Crystal record: SrYKSe3 (Cmcm)

SrYKSe3 was built from SrYAgSe3 (Cmcm; itself a constructed crystal) by replacing Ag by K.

How was it computed?
We optimised the atoms and lattice with plane-wave r2SCAN in VASP, keeping the symmetry. We then ran the hybrid HSE06 (VASP) on the result. For comparison we relaxed it with PBEsol (VASP).

Computing times, on virtual CPUs of a shared AMD EPYC server
Method | k-points | One run
r2SCAN (VASP) | 7×7×3 | not given
r2SCAN (GPAW) | 7×7×3 | 51 min on 8 CPUs
PBEsol (VASP) | 7×7×3 | not given
HSE06 (VASP) | 4×4×2 | not given
One run is the wall time to compute the 12-atom cell from scratch, at fixed geometry with those k-points, plus any analysis of its bands, orbitals and charges, which differs between methods. Semilocal runs correct the energies, forces and stresses of HSE06 (VASP) for a coarse k-mesh, and a single run's time leaves them out.

An atom moved by 4.5 Å as the cell relaxed, so its bonds may not be those that it was built with. The cell's proportions changed by 78% as it relaxed. The HSE06 k-mesh is coarse, which can put its gap about 0.05 eV off. A review of the runs doubts the volume per atom, as the cell may not be fully relaxed. A review of the runs doubts the formation energy, volume per atom and band gap, as the cell's symmetry or starting geometry may have kept it from a lower structure.

Where are the atoms?
The crystal is orthorhombic (Cmcm). Its primitive cell in extended XYZ format, in Å:
12
Lattice="-12.54 0 2.1695 12.54 0 2.1695 0 12.0224 0" pbc="T T T"
Se 12.434 3.006 2.169
Se -12.434 9.017 2.169
Se -1.937 11.948 2.169
Se 1.937 0.074 2.169
Se 1.937 5.937 2.169
Se -1.937 6.085 2.169
Sr 1.887 3.006 2.169
Sr -1.887 9.017 2.169
Y 0 0 0
Y 0 6.011 0
K -2.51 3.006 2.169
K 2.51 9.017 2.169

K has 4 Se at 3.13 to 3.24 Å; Sr has 4 Se at 2.93 to 2.95 Å; Y has 6 Se at 2.91 to 3.01 Å.

What does the calculation predict?
Property | Method and value
Band gap (eV) | r2SCAN gives 2.42, HSE06 gives 2.80, PBEsol gives 1.85
Formation energy (eV/atom) | r2SCAN gives −1.850, PBEsol gives −1.576
Volume per atom (Å³) | r2SCAN gives 54.51, PBEsol gives 53.20
Harmonic-mean electron mass (m_e) | r2SCAN gives 0.632
Harmonic-mean hole mass (m_e) | r2SCAN gives 0.66

In r2SCAN the gap is indirect; the valence edge is mainly Se p; the conduction edge is mainly Y d.

What is known of its stability?
At 0 K, the machine-learned potential PET-OMAD-S finds almost no stiffness against one strain.